Relaxed structures: P6/mmm MgB2(0001) on P-3m1 SnSe2(0001)

12 cells of MgB2(0001) on 7 of SnSe2(0001), with [01-10] along [5-4-10]; the film is strained by −4.5% and −4.5% in the plane and +0.1% along its normal. The learned potential PET-MAD placed the film on the substrate, for up to three pairs of terminations. DFT then relaxed up to 6 Å on each side of the interface, with the rest of the substrate held and the rest of the film rigid, and the same atoms of each slab alone.

The interface (96 B, 48 Mg, 56 Se and 28 Sn atoms), relaxed in r2SCAN+rVV10:
228
Lattice="-1.9172 9.9623 0 -7.669 -6.6416 0 0 0 50.4" pbc="T T F"
Se -7.662 -2.209 7.076
Se -3.827 -2.209 7.076
Se -5.744 1.112 7.076
Se -1.91 1.112 7.076
Se -7.661 4.433 7.076
Se -3.827 4.433 7.076
Se -1.91 7.754 7.076
Sn -5.744 -3.318 8.644
Sn -7.661 0.003 8.644
Sn -3.827 0.003 8.644
Sn -9.578 3.324 8.644
Sn -5.744 3.324 8.644
Sn -1.909 3.324 8.644
Sn -3.827 6.645 8.644
Se -7.664 -4.425 10.217
Se -5.747 -1.104 10.217
Se -1.912 -1.104 10.217
Se -7.664 2.217 10.217
Se -3.83 2.217 10.217
Se -5.747 5.537 10.217
Se -1.912 5.537 10.217
Se -7.669 -2.214 13.25
Se -3.834 -2.214 13.25
Se -5.752 1.107 13.25
Se -1.917 1.107 13.25
Se -7.669 4.428 13.25
Se -3.834 4.428 13.25
Se -1.917 7.749 13.25
Sn -5.752 -3.321 14.826
Sn -7.669 0 14.826
Sn -3.834 0 14.826
Sn 0 0 14.826
Sn -5.752 3.321 14.826
Sn -1.917 3.321 14.826
Sn -3.834 6.642 14.826
Se -7.669 -4.428 16.401
Se -5.752 -1.107 16.401
Se -1.917 -1.107 16.401
Se -7.669 2.214 16.401
Se -3.834 2.214 16.401
Se -5.752 5.535 16.401
Se -1.917 5.535 16.401
Se -7.669 -2.214 19.471
Se -3.834 -2.214 19.471
Se -5.752 1.107 19.471
Se -1.917 1.107 19.471
Se -7.669 4.428 19.471
Se -3.834 4.428 19.471
Se -1.917 7.749 19.471
Sn -5.752 -3.321 21.046
Sn -7.669 0 21.046
Sn -3.834 0 21.046
Sn 0 0 21.046
Sn -5.752 3.321 21.046
Sn -1.917 3.321 21.046
Sn -3.834 6.642 21.046
Se -7.669 -4.428 22.622
Se -5.752 -1.107 22.622
Se -1.917 -1.107 22.622
Se -7.669 2.214 22.622
Se -3.834 2.214 22.622
Se -5.752 5.535 22.622
Se -1.917 5.535 22.622
Se -7.658 -2.167 25.493
Se -5.753 1.105 25.51
Se -1.939 1.117 25.481
Se -3.826 4.386 25.492
Se -7.706 4.468 25.526
Se -1.957 7.748 25.493
Se -3.819 -2.174 25.566
Sn -7.696 0.045 27.019
Sn -0.046 0.007 27.046
Sn -5.785 3.331 27.029
Sn -1.882 3.321 27.03
Sn -3.841 6.586 27.041
Sn -5.755 -3.277 27.057
Sn -3.83 0.055 27.129
Se -7.536 -4.496 29.331
Se -5.934 -0.994 29.342
Se -7.667 2.247 29.308
Se -1.825 5.55 29.259
Se -5.841 5.605 29.278
Se -1.913 -1.377 29.357
Se -3.787 2.58 29.366
Mg -5.808 3.776 31.006
Mg -1.927 7.398 30.976
Mg -5.753 -3.773 31.064
Mg -7.73 -1.656 31.075
Mg -6.669 1.026 31.18
Mg -8.742 3.501 31.15
Mg -3 4.431 31.152
Mg -4.749 6.769 31.174
Mg -4.727 -1.068 31.394
Mg -1.12 2.289 31.355
Mg -1.959 -0.434 31.504
Mg -3.876 1.655 31.515
B -7.055 -4.908 32.934
B -7.388 -3.255 32.907
B -4.504 -2.737 32.929
B -6.112 -2.173 32.916
B -6.444 -0.519 32.949
B -8.03 0.049 32.862
B -8.343 1.715 32.867
B -5.501 2.271 32.948
B -7.072 2.822 32.874
B -1.325 3.953 32.915
B -7.387 4.489 32.858
B -4.523 5.036 32.875
B -6.105 5.578 32.88
B -1.642 5.602 32.868
B -3.222 6.146 32.871
B -2.245 8.909 32.935
B -3.216 -1.631 33.02
B -5.171 0.59 33.005
B -0.657 0.63 32.991
B -2.612 2.85 33.019
B -4.212 3.39 32.97
B -3.531 7.794 32.969
B -3.557 0.043 33.058
B -2.27 1.179 33.055
Mg -5.787 -3.824 34.701
Mg -7.712 -1.602 34.702
Mg -4.84 -1.068 34.741
Mg -6.763 1.161 34.711
Mg -0.987 2.285 34.737
Mg -8.652 3.379 34.706
Mg -5.803 3.934 34.7
Mg -2.92 4.498 34.713
Mg -4.826 6.683 34.715
Mg -1.944 7.248 34.698
Mg -1.94 -0.506 34.753
Mg -3.887 1.725 34.755
B -7.068 -4.926 36.466
B -7.388 -3.265 36.466
B -4.512 -2.712 36.466
B -6.11 -2.158 36.466
B -3.234 -1.605 36.466
B -6.429 -0.498 36.466
B -8.027 0.056 36.466
B -3.553 0.056 36.466
B -5.151 0.609 36.466
B -0.677 0.609 36.466
B -2.275 1.162 36.466
B -8.346 1.716 36.466
B -5.471 2.269 36.466
B -7.068 2.823 36.466
B -2.595 2.823 36.466
B -4.192 3.376 36.466
B -1.316 3.93 36.466
B -7.388 4.483 36.466
B -4.512 5.037 36.466
B -6.11 5.59 36.466
B -1.636 5.59 36.466
B -3.234 6.144 36.466
B -3.553 7.804 36.466
B -2.275 8.911 36.466
Mg -5.79 -3.819 38.213
Mg -7.707 -1.605 38.213
Mg -4.831 -1.051 38.213
Mg -1.956 -0.498 38.213
Mg -6.749 1.162 38.213
Mg -3.873 1.716 38.213
Mg -0.997 2.269 38.213
Mg -8.666 3.376 38.213
Mg -5.79 3.93 38.213
Mg -2.914 4.483 38.213
Mg -4.831 6.697 38.213
Mg -1.955 7.251 38.213
B -7.067 -4.928 39.936
B -7.386 -3.269 39.937
B -4.51 -2.715 39.937
B -6.109 -2.161 39.936
B -3.233 -1.607 39.936
B -6.427 -0.501 39.937
B -8.026 0.053 39.936
B -3.551 0.052 39.937
B -5.15 0.607 39.936
B -0.676 0.606 39.937
B -2.274 1.16 39.936
B -8.345 1.712 39.937
B -5.469 2.266 39.937
B -7.067 2.82 39.936
B -2.593 2.819 39.937
B -4.191 3.374 39.936
B -1.315 3.927 39.936
B -7.386 4.48 39.937
B -4.51 5.033 39.937
B -6.108 5.588 39.936
B -1.634 5.587 39.937
B -3.233 6.141 39.936
B -3.551 7.801 39.937
B -2.274 8.908 39.936
Mg -5.789 -3.815 41.702
Mg -7.706 -1.601 41.702
Mg -4.83 -1.048 41.702
Mg -1.954 -0.494 41.702
Mg -6.747 1.166 41.702
Mg -3.871 1.72 41.702
Mg -0.996 2.273 41.702
Mg -8.665 3.38 41.702
Mg -5.789 3.934 41.702
Mg -2.913 4.487 41.702
Mg -4.83 6.701 41.702
Mg -1.954 7.254 41.702
B -7.061 -4.92 43.409
B -7.381 -3.259 43.412
B -4.505 -2.706 43.412
B -6.103 -2.153 43.409
B -3.227 -1.599 43.409
B -6.423 -0.492 43.412
B -8.02 0.061 43.409
B -3.547 0.062 43.412
B -5.144 0.615 43.409
B -0.671 0.615 43.412
B -2.268 1.168 43.409
B -8.34 1.722 43.412
B -5.464 2.275 43.412
B -7.061 2.828 43.409
B -2.588 2.829 43.412
B -4.186 3.382 43.409
B -1.31 3.935 43.409
B -7.381 4.489 43.412
B -4.505 5.043 43.412
B -6.103 5.596 43.409
B -1.63 5.596 43.412
B -3.227 6.149 43.409
B -3.547 7.81 43.412
B -2.268 8.917 43.409

The strained slab of P6/mmm MgB2(0001) alone (96 B and 48 Mg atoms), relaxed in r2SCAN+rVV10:
144
Lattice="-1.9172 9.9623 0 -7.669 -6.6416 0 0 0 25.6" pbc="T T F"
Mg -5.792 -3.818 6.566
Mg -7.709 -1.604 6.566
Mg -4.834 -1.051 6.566
Mg -1.958 -0.497 6.566
Mg -6.751 1.163 6.566
Mg -3.875 1.717 6.566
Mg -0.999 2.27 6.566
Mg -8.668 3.377 6.566
Mg -5.792 3.931 6.566
Mg -2.916 4.484 6.566
Mg -4.834 6.698 6.566
Mg -1.958 7.251 6.566
B -7.058 -4.929 8.372
B -7.402 -3.26 8.372
B -4.526 -2.707 8.372
B -6.099 -2.162 8.372
B -3.224 -1.608 8.372
B -6.443 -0.493 8.372
B -8.017 0.052 8.372
B -3.567 0.061 8.372
B -5.141 0.605 8.372
B -0.692 0.614 8.372
B -2.265 1.159 8.372
B -8.361 1.721 8.372
B -5.485 2.274 8.372
B -7.058 2.819 8.372
B -2.609 2.828 8.372
B -4.182 3.373 8.372
B -1.306 3.926 8.372
B -7.402 4.488 8.372
B -4.526 5.042 8.372
B -6.099 5.587 8.372
B -1.65 5.595 8.372
B -3.224 6.14 8.372
B -3.567 7.809 8.372
B -2.265 8.908 8.372
Mg -5.792 -3.818 10.164
Mg -7.709 -1.604 10.164
Mg -4.834 -1.051 10.164
Mg -1.958 -0.497 10.164
Mg -6.751 1.163 10.164
Mg -3.875 1.717 10.164
Mg -0.999 2.27 10.164
Mg -8.668 3.377 10.164
Mg -5.792 3.931 10.164
Mg -2.916 4.484 10.164
Mg -4.833 6.698 10.164
Mg -1.958 7.251 10.164
B -7.07 -4.925 11.92
B -7.39 -3.264 11.92
B -4.514 -2.711 11.92
B -6.112 -2.158 11.92
B -3.236 -1.604 11.92
B -6.431 -0.497 11.92
B -8.029 0.056 11.92
B -3.555 0.056 11.92
B -5.153 0.61 11.92
B -0.679 0.61 11.92
B -2.277 1.163 11.92
B -8.348 1.717 11.92
B -5.473 2.27 11.92
B -7.07 2.824 11.92
B -2.597 2.824 11.92
B -4.194 3.377 11.92
B -1.319 3.931 11.92
B -7.39 4.484 11.92
B -4.514 5.038 11.92
B -6.112 5.591 11.92
B -1.638 5.591 11.92
B -3.236 6.144 11.92
B -3.555 7.805 11.92
B -2.277 8.912 11.92
Mg -5.792 -3.818 13.666
Mg -7.709 -1.604 13.666
Mg -4.834 -1.051 13.666
Mg -1.958 -0.497 13.666
Mg -6.751 1.163 13.666
Mg -3.875 1.717 13.666
Mg -0.999 2.27 13.666
Mg -8.668 3.377 13.666
Mg -5.792 3.931 13.666
Mg -2.916 4.484 13.666
Mg -4.834 6.698 13.666
Mg -1.958 7.251 13.666
B -7.069 -4.927 15.389
B -7.388 -3.268 15.391
B -4.512 -2.714 15.391
B -6.111 -2.16 15.389
B -3.235 -1.607 15.389
B -6.43 -0.501 15.391
B -8.028 0.054 15.389
B -3.554 0.053 15.391
B -5.152 0.607 15.389
B -0.678 0.606 15.391
B -2.276 1.161 15.389
B -8.347 1.713 15.391
B -5.471 2.267 15.391
B -7.069 2.821 15.389
B -2.595 2.82 15.391
B -4.193 3.375 15.389
B -1.318 3.928 15.389
B -7.388 4.481 15.391
B -4.512 5.034 15.391
B -6.111 5.589 15.389
B -1.637 5.588 15.391
B -3.235 6.142 15.389
B -3.554 7.801 15.391
B -2.276 8.909 15.389
Mg -5.791 -3.814 17.155
Mg -7.708 -1.6 17.155
Mg -4.832 -1.047 17.155
Mg -1.956 -0.493 17.155
Mg -6.75 1.167 17.155
Mg -3.874 1.721 17.155
Mg -0.998 2.274 17.155
Mg -8.667 3.381 17.155
Mg -5.791 3.934 17.155
Mg -2.915 4.488 17.155
Mg -4.832 6.702 17.155
Mg -1.956 7.255 17.155
B -7.064 -4.919 18.863
B -7.383 -3.258 18.866
B -4.508 -2.705 18.866
B -6.105 -2.152 18.863
B -3.229 -1.598 18.863
B -6.425 -0.491 18.866
B -8.022 0.062 18.863
B -3.549 0.062 18.866
B -5.146 0.615 18.863
B -0.673 0.616 18.866
B -2.271 1.169 18.863
B -8.342 1.723 18.866
B -5.466 2.276 18.866
B -7.064 2.829 18.863
B -2.59 2.83 18.866
B -4.188 3.383 18.863
B -1.312 3.936 18.863
B -7.383 4.49 18.866
B -4.508 5.043 18.866
B -6.105 5.597 18.863
B -1.632 5.597 18.866
B -3.229 6.15 18.863
B -3.549 7.811 18.866
B -2.271 8.917 18.863

The interface (96 B, 48 Mg, 56 Se and 28 Sn atoms), relaxed in r2SCAN+rVV10:
228
Lattice="-1.9172 9.9623 0 -7.669 -6.6416 0 0 0 50.4" pbc="T T F"
Se -7.662 -2.209 6.812
Se -3.827 -2.209 6.812
Se -5.744 1.112 6.812
Se -1.91 1.112 6.812
Se -7.661 4.433 6.812
Se -3.827 4.433 6.812
Se -1.91 7.754 6.812
Sn -5.744 -3.318 8.38
Sn -7.661 0.003 8.38
Sn -3.827 0.003 8.38
Sn -9.578 3.324 8.38
Sn -5.744 3.324 8.38
Sn -1.909 3.324 8.38
Sn -3.827 6.645 8.38
Se -7.664 -4.425 9.953
Se -5.747 -1.104 9.953
Se -1.912 -1.104 9.953
Se -7.664 2.217 9.953
Se -3.83 2.217 9.953
Se -5.747 5.537 9.953
Se -1.912 5.537 9.953
Se -7.669 -2.214 12.986
Se -3.834 -2.214 12.986
Se -5.752 1.107 12.986
Se -1.917 1.107 12.986
Se -7.669 4.428 12.986
Se -3.834 4.428 12.986
Se -1.917 7.749 12.986
Sn -5.752 -3.321 14.562
Sn -7.669 0 14.562
Sn -3.834 0 14.562
Sn 0 0 14.562
Sn -5.752 3.321 14.562
Sn -1.917 3.321 14.562
Sn -3.834 6.642 14.562
Se -7.669 -4.428 16.137
Se -5.752 -1.107 16.137
Se -1.917 -1.107 16.137
Se -7.669 2.214 16.137
Se -3.834 2.214 16.137
Se -5.752 5.535 16.137
Se -1.917 5.535 16.137
Se -7.669 -2.214 19.206
Se -3.834 -2.214 19.206
Se -5.752 1.107 19.206
Se -1.917 1.107 19.206
Se -7.669 4.428 19.206
Se -3.834 4.428 19.206
Se -1.917 7.749 19.206
Sn -5.752 -3.321 20.782
Sn -7.669 0 20.782
Sn -3.834 0 20.782
Sn 0 0 20.782
Sn -5.752 3.321 20.782
Sn -1.917 3.321 20.782
Sn -3.834 6.642 20.782
Se -7.669 -4.428 22.357
Se -5.752 -1.107 22.357
Se -1.917 -1.107 22.357
Se -7.669 2.214 22.357
Se -3.834 2.214 22.357
Se -5.752 5.535 22.357
Se -1.917 5.535 22.357
Se -7.705 -2.246 25.181
Se -3.852 -2.164 25.194
Se -7.624 4.419 25.189
Se -1.922 7.752 25.168
Se -5.761 1.144 25.428
Se -1.945 1.089 25.423
Se -3.806 4.42 25.425
Sn -5.761 -3.317 26.723
Sn -7.767 -0.067 26.771
Sn -9.485 3.278 26.775
Sn -3.849 6.759 26.777
Sn -3.875 -0.079 26.925
Sn -1.823 3.334 26.919
Sn -5.808 3.404 26.926
Se -7.4 1.853 29.747
Se -7.335 -4.657 29.848
Se -6.088 -1.251 29.84
Se -1.735 -0.696 29.764
Se -2.369 5.501 29.77
Se -5.715 5.931 29.847
Se -3.828 2.218 29.994
B -3.166 -1.154 31.292
B -4.768 -0.553 31.329
B -0.949 2.794 31.343
B -7.1 3.311 31.295
B -1.261 4.487 31.293
B -7.568 -1.073 31.389
B -7.985 0.599 31.411
B -8.693 3.94 31.4
B -5.76 4.413 31.359
B -3.17 6.607 31.437
B -4.804 7.107 31.404
B -2.288 9.393 31.428
B -5.033 1.118 31.512
B -2.28 1.732 31.514
B -4.189 3.807 31.523
B -1.912 7.749 31.48
B -1.954 0.067 31.583
B -6.629 1.67 31.57
B -2.896 4.916 31.595
B -7.033 -4.377 31.786
B -5.75 -3.32 31.77
B -6.025 -1.688 31.768
B -6.12 6.056 31.776
B -3.83 2.218 31.953
Mg -8.303 2.223 33.212
Mg -1.595 6.081 33.218
Mg -3.528 8.304 33.212
Mg -7.385 -2.726 33.303
Mg -4.417 -2.199 33.297
Mg -6.374 0.008 33.26
Mg -3.505 0.51 33.304
Mg -0.651 1.112 33.266
Mg -5.475 2.781 33.305
Mg -2.523 3.352 33.311
Mg -7.362 4.931 33.303
Mg -4.474 5.522 33.265
B -7.044 -4.424 35.04
B -5.74 -3.323 35.03
B -6.083 -1.652 35.04
B -7.654 -1.101 35.013
B -3.202 -1.105 35.013
B -4.783 -0.557 35.024
B -1.902 -0.005 35.017
B -8.001 0.562 34.99
B -5.125 1.112 35.033
B -6.702 1.653 35.014
B -2.25 1.663 35.036
B -0.946 2.764 35.025
B -7.047 3.322 35.011
B -8.623 3.869 35.014
B -4.164 3.88 35.034
B -5.74 4.427 35.025
B -1.289 4.44 35.014
B -2.865 4.983 35.018
B -6.081 6.091 35.042
B -3.206 6.647 34.996
B -4.777 7.188 35.015
B -1.906 7.746 34.97
B -2.251 9.412 34.995
B -3.822 2.21 35.058
Mg -7.35 -2.766 36.81
Mg -4.474 -2.213 36.81
Mg -6.391 0.001 36.81
Mg -3.515 0.555 36.81
Mg -0.639 1.108 36.81
Mg -8.308 2.215 36.81
Mg -5.432 2.769 36.81
Mg -2.557 3.322 36.81
Mg -7.35 4.982 36.81
Mg -4.474 5.536 36.81
Mg -1.598 6.089 36.81
Mg -3.515 8.303 36.81
B -7.03 -4.426 38.556
B -5.752 -3.32 38.556
B -6.072 -1.659 38.556
B -7.669 -1.106 38.556
B -3.196 -1.106 38.556
B -4.793 -0.552 38.556
B -1.918 0.001 38.556
B -7.989 0.555 38.556
B -5.113 1.108 38.556
B -6.711 1.662 38.556
B -2.237 1.662 38.556
B -3.835 2.215 38.556
B -0.959 2.769 38.556
B -7.03 3.322 38.556
B -8.628 3.875 38.556
B -4.154 3.875 38.556
B -5.752 4.429 38.556
B -1.278 4.429 38.556
B -2.876 4.982 38.556
B -6.072 6.089 38.556
B -3.196 6.643 38.556
B -4.793 7.196 38.556
B -1.917 7.75 38.556
B -2.237 9.41 38.556
Mg -7.35 -2.763 40.273
Mg -4.474 -2.21 40.273
Mg -6.391 0.004 40.273
Mg -3.515 0.557 40.273
Mg -0.639 1.111 40.273
Mg -8.308 2.218 40.273
Mg -5.432 2.771 40.273
Mg -2.556 3.325 40.273
Mg -7.35 4.985 40.273
Mg -4.474 5.539 40.273
Mg -1.598 6.092 40.273
Mg -3.515 8.306 40.273
B -7.029 -4.427 42.02
B -5.75 -3.319 42.018
B -6.07 -1.66 42.02
B -7.667 -1.105 42.018
B -3.194 -1.106 42.02
B -4.792 -0.552 42.018
B -1.916 0.001 42.018
B -7.987 0.554 42.02
B -5.111 1.108 42.02
B -6.709 1.662 42.018
B -2.235 1.661 42.02
B -3.833 2.215 42.018
B -0.957 2.769 42.018
B -7.029 3.321 42.02
B -8.626 3.876 42.018
B -4.153 3.875 42.02
B -5.75 4.429 42.018
B -1.277 4.428 42.02
B -2.874 4.983 42.018
B -6.07 6.089 42.02
B -3.194 6.642 42.02
B -4.792 7.196 42.018
B -1.916 7.75 42.018
B -2.235 9.409 42.02
Mg -7.348 -2.765 43.742
Mg -4.472 -2.211 43.742
Mg -6.389 0.003 43.742
Mg -3.513 0.556 43.742
Mg -0.637 1.11 43.742
Mg -8.306 2.216 43.742
Mg -5.43 2.77 43.742
Mg -2.554 3.323 43.742
Mg -7.348 4.984 43.742
Mg -4.472 5.537 43.742
Mg -1.596 6.091 43.742
Mg -3.513 8.305 43.742

The strained slab of P6/mmm MgB2(0001) alone (96 B and 48 Mg atoms), relaxed in r2SCAN+rVV10:
144
Lattice="-1.9172 9.9623 0 -7.669 -6.6416 0 0 0 25.6" pbc="T T F"
B -8.251 2.261 6.368
B -4.528 5.494 6.367
B -7.082 -4.393 6.732
B -5.758 -3.251 6.736
B -7.915 0.623 6.699
B -5.104 1.044 6.736
B -6.665 1.724 6.721
B -3.78 2.187 6.732
B -7.011 3.354 6.747
B -5.769 4.402 6.747
B -2.951 4.932 6.743
B -6.114 6.031 6.721
B -4.865 7.133 6.699
B -2.16 9.467 6.742
B -6.133 -1.609 6.834
B -3.126 -1.198 6.807
B -7.737 -1.008 6.808
B -4.73 -0.598 6.834
B -1.839 -0.1 6.811
B -2.2 1.602 6.815
B -0.993 2.834 6.815
B -8.575 3.901 6.753
B -4.205 3.855 6.754
B -1.354 4.536 6.812
Mg -7.367 -2.739 8.526
Mg -3.496 0.532 8.526
Mg -0.632 1.117 8.549
Mg -2.562 3.318 8.549
Mg -4.483 -2.213 8.556
Mg -6.38 0.007 8.556
Mg -5.418 2.75 8.557
Mg -7.362 5.006 8.557
Mg -1.598 6.101 8.57
Mg -3.513 8.297 8.571
Mg -8.299 2.226 8.721
Mg -4.481 5.531 8.722
B -3.207 6.65 10.343
B -1.905 7.748 10.343
B -7.045 -4.412 10.358
B -5.743 -3.317 10.357
B -6.083 -1.648 10.376
B -7.655 -1.109 10.372
B -3.208 -1.097 10.372
B -4.78 -0.558 10.376
B -1.904 -0.001 10.364
B -7.995 0.554 10.371
B -5.12 1.111 10.357
B -6.69 1.655 10.362
B -2.246 1.67 10.366
B -3.819 2.206 10.358
B -0.948 2.765 10.366
B -7.039 3.333 10.359
B -8.616 3.885 10.368
B -4.164 3.872 10.368
B -5.741 4.424 10.359
B -1.29 4.437 10.364
B -2.858 4.975 10.37
B -6.09 6.101 10.362
B -4.785 7.203 10.371
B -2.253 9.423 10.37
Mg -7.349 -2.763 12.152
Mg -4.473 -2.21 12.152
Mg -6.39 0.004 12.152
Mg -3.514 0.557 12.152
Mg -0.639 1.111 12.152
Mg -8.308 2.218 12.152
Mg -5.432 2.771 12.152
Mg -2.556 3.325 12.152
Mg -7.349 4.985 12.152
Mg -4.473 5.539 12.152
Mg -1.597 6.092 12.152
Mg -3.514 8.306 12.152
B -7.029 -4.424 13.899
B -5.751 -3.317 13.899
B -6.071 -1.656 13.899
B -7.669 -1.103 13.899
B -3.195 -1.103 13.899
B -4.793 -0.549 13.899
B -1.917 0.004 13.899
B -7.988 0.557 13.899
B -5.112 1.111 13.899
B -6.71 1.664 13.899
B -2.236 1.664 13.899
B -3.834 2.218 13.899
B -0.958 2.771 13.899
B -7.029 3.325 13.899
B -8.627 3.878 13.899
B -4.154 3.878 13.899
B -5.751 4.432 13.899
B -1.278 4.432 13.899
B -2.875 4.985 13.899
B -6.071 6.092 13.899
B -3.195 6.646 13.899
B -4.793 7.199 13.899
B -1.917 7.752 13.899
B -2.236 9.413 13.899
Mg -7.349 -2.76 15.616
Mg -4.473 -2.207 15.616
Mg -6.39 0.007 15.616
Mg -3.514 0.56 15.616
Mg -0.638 1.114 15.616
Mg -8.307 2.221 15.616
Mg -5.432 2.774 15.616
Mg -2.556 3.328 15.616
Mg -7.349 4.988 15.616
Mg -4.473 5.541 15.616
Mg -1.597 6.095 15.616
Mg -3.514 8.309 15.616
B -7.028 -4.424 17.362
B -5.749 -3.317 17.36
B -6.069 -1.657 17.362
B -7.667 -1.103 17.36
B -3.193 -1.104 17.362
B -4.791 -0.549 17.36
B -1.915 0.004 17.36
B -7.987 0.557 17.362
B -5.111 1.11 17.362
B -6.708 1.665 17.36
B -2.235 1.664 17.362
B -3.832 2.218 17.36
B -0.956 2.772 17.36
B -7.028 3.324 17.362
B -8.625 3.878 17.36
B -4.152 3.878 17.362
B -5.749 4.432 17.36
B -1.276 4.431 17.362
B -2.873 4.985 17.36
B -6.069 6.091 17.362
B -3.193 6.645 17.362
B -4.791 7.199 17.36
B -1.915 7.753 17.36
B -2.235 9.412 17.362
Mg -7.347 -2.762 19.084
Mg -4.471 -2.208 19.084
Mg -6.388 0.005 19.084
Mg -3.512 0.559 19.084
Mg -0.636 1.112 19.084
Mg -8.306 2.219 19.084
Mg -5.43 2.773 19.084
Mg -2.554 3.326 19.084
Mg -7.347 4.987 19.084
Mg -4.471 5.54 19.084
Mg -1.595 6.093 19.084
Mg -3.512 8.307 19.084
